Relaxed surfaces of RuZnIr3Cu3Te16 (R-3)

Miller indices refer to the conventional cell with roughly a = 9.2 Å, c = 22.7 Å. A slab's termination, or an adsorbate's site, needn't be the most stable one. Unless it was free, the lattice is the bulk crystal's, which may come from another functional.

A (01-12) slab (6 Cu, 6 Ir, 2 Ru, 32 Te and 2 Zn atoms), relaxed in r2SCAN+rVV10 with the first 24 atoms held:
48
Lattice="9.2542 0 0 0 9.2904 0 0 0 26.0327" pbc="T T F"
Te 0 3.424 10.474
Te 5.767 4.763 10.514
Te 4.627 8.247 10.598
Te 1.187 9.283 10.594
Cu 2.314 2.377 11.37
Cu 6.941 2.377 11.37
Ir 2.314 7.022 11.37
Ir 6.941 7.022 11.37
Te 3.44 4.761 12.145
Te 0 5.798 12.142
Te 8.114 9.281 12.226
Te 4.627 1.329 12.266
Te 7.016 3.565 13.848
Te 5.828 7.053 13.766
Te 2.245 8.18 13.792
Te 1.105 2.391 13.889
Ru 0 0.072 14.648
Cu 4.627 0.072 14.648
Ir 0 4.718 14.648
Zn 4.627 4.718 14.648
Te 2.239 5.871 15.449
Te 8.149 7.044 15.407
Te 7.009 1.255 15.504
Te 3.426 2.382 15.53
Te 1.179 2.622 7.032
Te 6.723 3.633 7.16
Te 2.417 8.22 7.174
Te 5.657 7.051 7.364
Zn 0.223 0.287 8.112
Ir 4.567 0.003 8.241
Cu 8.998 4.546 8.224
Ru 4.644 4.762 8.257
Te 6.881 1.201 8.588
Te 3.45 2.382 8.69
Te 2.321 5.925 8.872
Te 8.038 7.021 8.877
Te 1.099 0.173 17.154
Te 9.197 3.687 17.232
Te 4.616 8.168 17.327
Te 5.773 4.757 17.474
Ir 6.896 2.422 17.774
Ir 2.277 2.484 17.784
Cu 2.119 6.984 17.762
Cu 7.129 7.299 17.833
Te 4.572 1.382 18.658
Te 8.095 0.331 18.85
Te 3.246 4.684 18.8
Te 9.187 6.027 18.889

A (01-12) slab (12 Cu, 12 Ir, 4 Ru, 64 Te and 4 Zn atoms), relaxed in r2SCAN+rVV10 with the first 32 atoms held:
96
Lattice="9.2904 0 0 0 18.5083 0 0 0 27.5328" pbc="T T F"
Te 0.152 1.187 12.12
Te 1.189 4.627 12.116
Te 0.152 10.441 12.12
Te 1.189 13.881 12.116
Te 6.011 0 12.241
Te 4.672 5.767 12.2
Te 6.011 9.254 12.241
Te 4.672 15.021 12.2
Te 2.444 8.053 13.741
Te 2.444 17.307 13.741
Te 3.571 2.382 13.766
Te 8.246 6.866 13.822
Te 3.571 11.636 13.766
Te 8.246 16.12 13.822
Te 7.072 3.522 13.863
Te 7.072 12.776 13.863
Zn 0.109 0 14.623
Cu 4.754 0 14.623
Ir 0.109 4.627 14.623
Ru 4.754 4.627 14.623
Zn 0.109 9.254 14.623
Cu 4.754 9.254 14.623
Ir 0.109 13.881 14.623
Ru 4.754 13.881 14.623
Te 1.262 2.389 15.423
Te 2.435 5.732 15.382
Te 1.262 11.643 15.423
Te 2.435 14.987 15.382
Te 7.064 1.201 15.504
Te 5.937 6.872 15.479
Te 7.064 10.456 15.504
Te 5.937 16.127 15.479
Te 8.361 7.073 7.122
Te 3.819 2.284 7.206
Te 2.548 8.242 7.317
Te 3.865 11.545 7.277
Te 2.399 17.64 7.347
Ru 0.219 9.179 8.207
Ir 4.74 0.046 8.273
Ru 0.197 0.174 8.309
Zn 4.693 4.565 8.308
Ir 4.789 9.275 8.291
Zn 4.713 14.034 8.364
Cu 0.109 5.174 8.466
Te 7.16 10.466 8.524
Te 6.148 16.285 8.506
Te 7.081 1.28 8.58
Te 5.983 6.956 8.61
Te 1.418 11.458 8.82
Cu 0.433 13.739 8.778
Te 2.394 15.239 8.845
Te 1.345 2.354 8.853
Te 2.469 5.906 8.895
Te 8.103 4.579 10.502
Te 0.154 8.105 10.473
Te 8.009 13.869 10.52
Te 0.159 17.391 10.467
Te 3.669 9.231 10.599
Te 4.693 12.689 10.643
Te 3.669 18.493 10.577
Te 4.729 3.419 10.677
Cu 7.099 2.149 11.136
Cu 7.091 11.407 11.103
Cu 6.918 16.211 11.2
Ir 2.418 2.323 11.333
Cu 6.995 6.917 11.347
Ir 2.426 11.557 11.35
Ir 2.408 16.213 11.341
Ir 2.409 6.939 11.35
Te 4.805 3.531 17.106
Te 8.363 4.637 17.083
Te 4.821 12.771 17.071
Te 8.412 13.918 17.178
Te 0.12 8.105 17.307
Te 3.555 9.298 17.288
Te 0.088 17.435 17.292
Te 3.561 18.422 17.391
Cu 2.382 2.374 17.73
Cu 2.37 11.744 17.749
Cu 2.293 16.133 17.7
Ir 7.143 2.418 17.843
Cu 2.512 6.837 17.752
Ir 7.127 11.609 17.835
Ir 7.122 16.212 17.765
Ir 7.104 6.878 17.867
Te 4.796 5.865 18.748
Te 6.036 9.267 18.713
Te 6.079 18.504 18.719
Te 0.083 1.323 18.817
Te 1.434 4.677 18.837
Te 0.065 10.495 18.814
Te 1.467 13.979 18.873
Te 5.288 14.921 19.045
Te 7.966 6.064 20.249
Te 6.655 12.756 20.193
Te 6.97 3.465 20.312

A (10-11) slab (6 Cu, 6 Ir, 2 Ru, 32 Te and 2 Zn atoms), relaxed in r2SCAN+rVV10 with the first 21 atoms held:
48
Lattice="9.2542 0 0 -4.6271 8.0562 0 0 0 29.4629" pbc="T T F"
Te -1.187 7.452 11.829
Te 0 1.533 11.945
Te 3.522 3.471 11.866
Te 6.866 4.119 12.845
Cu 2.314 1.412 13.319
Cu 6.941 1.412 13.319
Zn 0 5.44 13.319
Ir 4.627 5.44 13.319
Te 2.389 6.762 13.792
Te 4.627 1.292 14.692
Te 1.187 3.429 14.809
Te -3.522 7.41 14.771
Te 4.627 4.028 15.654
Te -1.201 6.08 15.732
Te -1.14 2.103 15.758
Te 2.382 6.755 16.634
Ru 0 0.084 17.099
Cu 4.627 0.084 17.099
Ir -2.314 4.112 17.099
Ir 2.314 4.112 17.099
Te 2.245 1.468 17.564
Te -3.615 6.387 7.336
Te 5.015 1.456 7.402
Te 7.841 0.473 7.813
Te 3.478 4.785 8.179
Te 0.003 6.726 8.177
Te 2.23 1.393 8.961
Cu -0.372 2.168 9.487
Ru 4.586 2.755 9.61
Ir -2.314 6.793 9.576
Ir 2.281 6.772 9.613
Te 6.872 4.057 9.925
Te 5.762 0.738 10.934
Te 1.193 4.761 10.912
Te 4.607 6.859 11.004
Te 5.713 2.125 18.3
Te -3.485 6.124 18.45
Te -0.049 4.131 18.685
Te 7.946 0.67 19.222
Te 3.446 4.813 19.426
Te -0.048 6.705 19.99
Te 2.383 1.501 20.468
Zn 4.838 2.887 20.642
Ir -0.12 2.281 20.695
Cu 2.472 6.818 20.657
Cu -2.611 6.981 20.744
Te 7.027 3.436 21.817
Te 4.472 7.906 22.076

A (2-1-16) slab (12 Cu, 12 Ir, 4 Ru, 64 Te and 4 Zn atoms), relaxed in r2SCAN+rVV10 with the first 44 atoms held:
96
Lattice="13.113 0 0 6.5309 14.6378 0 0 0 26.1668" pbc="T T F"
Te 2.475 1.821 11.184
Te 7.277 5.551 11.232
Te 13.924 9.221 11.21
Te 15.485 12.783 11.188
Te 13.956 5.465 11.279
Te 7.312 9.094 11.284
Te 9.008 12.868 11.293
Te 8.906 1.877 11.351
Ir 3.24 4.405 11.615
Cu 9.796 4.405 11.615
Zn 6.505 11.724 11.615
Ru 13.062 11.724 11.615
Te 10.687 6.933 11.879
Te 17.116 10.58 11.937
Te 18.811 14.354 11.946
Te 5.636 3.345 11.951
Te 12.315 3.259 11.998
Te 4.005 6.989 12.046
Te 10.639 10.665 12.042
Te 12.199 14.227 12.02
Ir 3.24 0.017 13.083
Cu 9.796 0.017 13.083
Ir 6.505 7.336 13.083
Cu 13.062 7.336 13.083
Te 0.811 0.445 14.147
Te 2.371 4.007 14.125
Te 9.006 7.683 14.121
Te 7.312 0.319 14.221
Te 9.008 4.092 14.23
Te 7.374 11.327 14.216
Te 13.808 11.413 14.169
Te 15.437 7.739 14.288
Zn 6.505 2.948 14.552
Ru 13.062 2.948 14.552
Ir 9.771 10.267 14.552
Cu 16.327 10.267 14.552
Te 17.218 12.795 14.816
Te 4.003 1.804 14.874
Te 5.698 5.578 14.883
Te 5.733 9.121 14.935
Te 12.167 9.207 14.888
Te 10.639 1.889 14.979
Te 12.199 5.451 14.957
Te 10.536 12.851 14.983
Te 13.489 3.302 8.145
Te 9.402 10.765 8.127
Te 7.363 3.556 8.198
Te 8.794 6.908 8.169
Te 15.653 7.069 8.245
Te 14.035 14.216 8.24
Cu 7.012 10.278 8.255
Te 15.578 10.772 8.32
Te 7.434 14.443 8.346
Te 10.029 4.42 8.623
Zn 13.335 5.835 8.785
Te 4.207 1 8.92
Ru 6.453 5.903 8.904
Te 5.692 12.301 8.853
Cu 9.826 13.226 8.916
Ir 16.389 13.247 8.899
Te 12.185 8.273 9.045
Te 12.627 11.898 9.034
Te 10.666 1.127 9.149
Te 4.035 4.832 9.064
Te 5.627 8.375 9.083
Cu 6.588 1.467 10.047
Cu 9.774 8.843 10.078
Ir 16.331 8.873 10.116
Ir 13.099 1.511 10.202
Ir 9.714 5.867 16.021
Cu 6.521 13.217 15.99
Ir 12.978 13.224 15.963
Cu 3.273 6.128 16.213
Te 7.319 6.302 17.099
Te 9.052 9.797 17.056
Cu 3.213 1.408 17.231
Te 13.576 3.089 17.216
Te 15.863 10.246 17.224
Ir 9.565 1.589 17.267
Te 7.087 2.571 17.311
Ru 6.651 8.828 17.258
Ir 17.234 12.433 17.32
Ir 12.234 5.33 17.429
Zn 12.854 9.042 17.45
Cu 10.026 12.109 17.566
Te 15.046 13.828 17.605
Te 8.38 13.966 17.699
Te 5.501 0.317 17.821
Te 3.093 3.91 17.834
Te 14.225 6.841 17.922
Te 10.063 4.041 18.01
Te 10.636 7.48 18.013
Te 4.322 8.027 17.995
Te 11.608 0.18 18.085
Te 6.219 11.248 18.113
Te 12.417 11.552 18.078

A (11-20) slab (9 Cu, 9 Ir, 3 Ru, 48 Te and 3 Zn atoms), relaxed in r2SCAN+rVV10 with the first 36 atoms held:
72
Lattice="9.2904 0 0 0.0724 13.1128 0 0 0 29.4413" pbc="T T F"
Te 0.08 4.054 11.79
Te 6.991 7.438 11.776
Te 9.281 10.69 11.837
Te 6.972 0.759 11.872
Ru 0 0 12.977
Ir 4.645 0 12.977
Te 3.565 2.506 12.977
Te 5.938 4.175 12.977
Zn 0.036 6.556 12.977
Cu 4.681 6.556 12.977
Te 3.424 8.938 12.977
Te 5.798 10.607 12.977
Te 0.082 2.422 14.117
Te 2.391 12.354 14.082
Te 2.372 5.675 14.179
Te 9.283 9.059 14.164
Te 5.798 0.8 15.216
Te 8.18 12.257 15.222
Ir 2.341 3.278 15.291
Cu 6.986 3.278 15.291
Cu 2.377 9.835 15.291
Ir 7.022 9.835 15.291
Te 8.174 5.756 15.366
Te 5.864 7.413 15.359
Te 2.31 0.882 16.403
Te 4.761 10.61 16.417
Te 4.599 4.134 16.464
Te 2.363 7.316 16.499
Cu 0 0 17.604
Zn 4.645 0 17.604
Te 8.033 2.382 17.604
Te 1.116 4.05 17.604
Ir 0.036 6.556 17.604
Ru 4.681 6.556 17.604
Te 8.247 9.063 17.604
Te 1.329 10.731 17.604
Te 3.961 4.944 6.864
Te 2.29 7.162 7.286
Te 8.107 2.295 8.231
Te 1.028 4.029 8.433
Te 1.216 10.797 8.398
Te 8.325 8.986 8.471
Ir 0.095 6.535 8.629
Ru 4.632 6.664 8.64
Cu 9.188 13.037 8.836
Te 4.309 2.24 9.308
Te 4.776 9.137 9.375
Te 6.951 5.735 9.461
Te 6.86 12.183 9.568
Cu 6.639 3.018 10.342
Te 3.826 12.66 10.55
Ir 2.322 3.301 10.705
Te 3.545 5.68 10.688
Te 1.282 7.415 10.706
Ir 7.031 9.826 10.725
Cu 2.44 9.885 10.66
Te 1.202 0.87 10.781
Te 4.761 8.923 18.696
Te 6.956 5.858 18.782
Te 4.639 2.539 18.944
Te 7.172 12.28 19.136
Ir 6.958 9.805 19.616
Cu 2.63 9.966 19.569
Ir 2.228 3.293 19.73
Cu 7.143 3.484 19.656
Te 1.369 7.522 19.842
Te 3.459 5.635 19.895
Te 1.345 0.839 20.008
Te 3.632 12.292 20.155
Te 6.816 7.654 21.122
Te 9.28 3.688 21.248
Zn 8.942 6.184 21.188
